Relaxed crystal structures

BeCr6GeO12 (R3c), relaxed in r2SCAN+U:
{"group": "R3c", "cell": {"a": 9.775, "c": 13.701}, "sites": [["Be", "6a", 0, 0, 0.095], ["Ge", "6a", 0, 0, 0.3377], ["Cr", "18b", 0.4927, -0.0081, 0.3504], ["Cr", "18b", 0.4945, -0.0062, 0.156], ["O", "18b", -0.1573, 0, 0.2611], ["O", "18b", 0.3417, -0.0035, 0.2537], ["O", "18b", -0.1674, -0.1564, 0.0848], ["O", "18b", -0.0182, 0.1581, 0.4159]]}

BeCr12GeO21 (R3), relaxed in r2SCAN+U:
{"group": "R3", "cell": {"a": 13.03, "c": 13.674}, "sites": [["Be", "3a", 0, 0, 0.093], ["Be", "3a", 0, 0, 0.5947], ["Ge", "3a", 0, 0, 0.3364], ["Ge", "3a", 0, 0, 0.8362], ["Cr", "9b", 0.2871, 0.8565, 0.1542], ["Cr", "9b", 0.2881, 0.8525, 0.3509], ["Cr", "9b", 0.2858, 0.8573, 0.6532], ["Cr", "9b", 0.289, 0.853, 0.8514], ["Cr", "9b", 0.7135, 0.1395, 0.1561], ["Cr", "9b", 0.7142, 0.1443, 0.3491], ["Cr", "9b", 0.7164, 0.1415, 0.6563], ["Cr", "9b", 0.7139, 0.1445, 0.8492], ["O", "9b", 0.0874, 0.9536, 0.2597], ["O", "9b", 0.3701, 0.8027, 0.2499], ["O", "9b", 0.6575, 0.6722, 0.252], ["O", "9b", 0.9481, 0.5303, 0.2541], ["O", "9b", 0.2321, 0.3884, 0.253], ["O", "9b", 0.522, 0.2459, 0.2481], ["O", "9b", 0.8034, 0.0996, 0.2538], ["O", "9b", 0.9104, 0.044, 0.7598], ["O", "9b", 0.6292, 0.1933, 0.7484], ["O", "9b", 0.3434, 0.3335, 0.7542], ["O", "9b", 0.0555, 0.4727, 0.7526], ["O", "9b", 0.7718, 0.6196, 0.7537], ["O", "9b", 0.4734, 0.7501, 0.7494], ["O", "9b", 0.1988, 0.8975, 0.7529]]}

LiCrO2 (Fd-3m), relaxed in HSE06:
{"group": "Fd-3m", "origin": 2, "cell": {"a": 8.21}, "sites": [["Li", "16c", 0, 0, 0], ["Cr", "16d", 0.5, 0.5, 0.5], ["O", "32e", 0.258, 0.258, 0.258]]}

BeCr12GeO21 (R3), relaxed in HSE06:
{"group": "R3", "cell": {"a": 12.988, "c": 13.653}, "sites": [["Be", "3a", 0, 0, 0.093], ["Be", "3a", 0, 0, 0.595], ["Ge", "3a", 0, 0, 0.3388], ["Ge", "3a", 0, 0, 0.8401], ["Cr", "9b", 0.2864, 0.8569, 0.1564], ["Cr", "9b", 0.2886, 0.8518, 0.3546], ["Cr", "9b", 0.2852, 0.8584, 0.6564], ["Cr", "9b", 0.2891, 0.8539, 0.854], ["Cr", "9b", 0.7143, 0.1397, 0.1604], ["Cr", "9b", 0.7144, 0.1429, 0.3525], ["Cr", "9b", 0.7163, 0.142, 0.6595], ["Cr", "9b", 0.7139, 0.1446, 0.8521], ["O", "9b", 0.0891, 0.9545, 0.2634], ["O", "9b", 0.3695, 0.803, 0.2521], ["O", "9b", 0.656, 0.6718, 0.2547], ["O", "9b", 0.9479, 0.5306, 0.2576], ["O", "9b", 0.2317, 0.3885, 0.2563], ["O", "9b", 0.5207, 0.2448, 0.2521], ["O", "9b", 0.8035, 0.0988, 0.2568], ["O", "9b", 0.9098, 0.0434, 0.7641], ["O", "9b", 0.6293, 0.1933, 0.7515], ["O", "9b", 0.3435, 0.3328, 0.7578], ["O", "9b", 0.056, 0.4726, 0.7542], ["O", "9b", 0.7725, 0.6202, 0.7567], ["O", "9b", 0.4745, 0.7508, 0.7514], ["O", "9b", 0.1984, 0.8976, 0.7559]]}

Li2CrO3 (Fdd2), relaxed in r2SCAN+U:
{"group": "Fdd2", "cell": {"a": 5.755, "b": 17.258, "c": 8.096}, "sites": [["Li", "16b", 0, 0.081, 0], ["Li", "16b", 0.0093, 0.2474, 0.0028], ["Cr", "16b", 0.0112, 0.4177, 0.9977], ["O", "16b", 0.0028, 0.0883, 0.7361], ["O", "16b", 0.0106, 0.409, 0.7709], ["O", "16b", 0.0256, 0.2478, 0.7542]]}

Li5Cr3O8 (P43212), relaxed in r2SCAN+U:
{"group": "P4_32_12", "cell": {"a": 8.122, "c": 8.196}, "sites": [["Li", "4a", 0.871, 0.871, 0], ["Li", "4a", 0.6215, 0.6215, 0], ["Li", "4a", 0.1235, 0.1235, 0], ["Li", "8b", 0.8755, 0.6312, 0.248], ["Cr", "4a", 0.3775, 0.3775, 0], ["Cr", "8b", 0.6317, 0.1212, -0.0016], ["O", "8b", 0.1329, 0.3879, 0.01], ["O", "8b", 0.8576, 0.1272, 0.0094], ["O", "8b", 0.1409, 0.1155, 0.7551], ["O", "8b", 0.8816, 0.3886, 0.7378]]}

BeCr12GeO21 (P-1), relaxed in r2SCAN+U:
{"group": "P-1", "cell": {"a": 8.879, "b": 8.814, "c": 8.776, "alpha": 95.91, "beta": 95.56, "gamma": 96.14}, "sites": [["Be", "2i", 0.8939, 0.962, 0.0298], ["Ge", "2i", 0.8044, 0.9491, 0.7291], ["Cr", "2i", 0.2632, 0.7074, 0.0609], ["Cr", "2i", 0.5656, 0.2806, 0.2076], ["Cr", "2i", 0.8531, 0.8527, 0.3445], ["Cr", "2i", 0.1351, 0.4195, 0.4912], ["Cr", "2i", 0.4176, 0.9903, 0.6318], ["Cr", "2i", 0.7072, 0.5612, 0.7763], ["Cr", "2i", 0.0775, 0.5021, 0.871], ["Cr", "2i", 0.3807, 0.0849, 0.008], ["Cr", "2i", 0.6531, 0.6553, 0.1508], ["Cr", "2i", 0.9382, 0.227, 0.2876], ["Cr", "2i", 0.2233, 0.7931, 0.4412], ["Cr", "2i", 0.5093, 0.3664, 0.5828], ["O", "2i", 0.9781, 0.9112, 0.8726], ["O", "2i", 0.2659, 0.475, 0.0089], ["O", "2i", 0.5534, 0.0508, 0.1552], ["O", "2i", 0.8381, 0.6262, 0.2943], ["O", "2i", 0.1245, 0.185, 0.4264], ["O", "2i", 0.4103, 0.7623, 0.5785], ["O", "2i", 0.6956, 0.3333, 0.7221], ["O", "2i", 0.9277, 0.1141, 0.6752], ["O", "2i", 0.2232, 0.6923, 0.8318], ["O", "2i", 0.5137, 0.2684, 0.9778], ["O", "2i", 0.7914, 0.8502, 0.1166], ["O", "2i", 0.0795, 0.411, 0.2624], ["O", "2i", 0.3588, 0.9811, 0.3959], ["O", "2i", 0.6501, 0.5508, 0.5457], ["O", "2i", 0.7653, 0.0627, 0.9189], ["O", "2i", 0.0492, 0.6464, 0.0459], ["O", "2i", 0.3266, 0.215, 0.197], ["O", "2i", 0.6214, 0.796, 0.3372], ["O", "2i", 0.9065, 0.3645, 0.4754], ["O", "2i", 0.1932, 0.9328, 0.6291], ["O", "2i", 0.4759, 0.5066, 0.7668]]}

BeCr12GeO21 (R-3), relaxed in r2SCAN+U:
{"group": "R-3", "cell": {"a": 13.064, "c": 13.804}, "sites": [["Be", "6c", 0, 0, 0.2499], ["Ge", "3a", 0, 0, 0], ["Ge", "3b", 0, 0, 0.5], ["Cr", "18f", 0.286, 0.8628, 0.1528], ["Cr", "18f", 0.2829, 0.8494, 0.3462], ["Cr", "18f", 0.2832, 0.8616, 0.6532], ["Cr", "18f", 0.2882, 0.8532, 0.8461], ["O", "18f", 0.0897, 0.9564, 0.2499], ["O", "18f", 0.3707, 0.8061, 0.2396], ["O", "18f", 0.6619, 0.6739, 0.2495], ["O", "18f", 0.9445, 0.5281, 0.2516], ["O", "18f", 0.2289, 0.3807, 0.2491], ["O", "18f", 0.5228, 0.2458, 0.2607], ["O", "18f", 0.8039, 0.0976, 0.25]]}
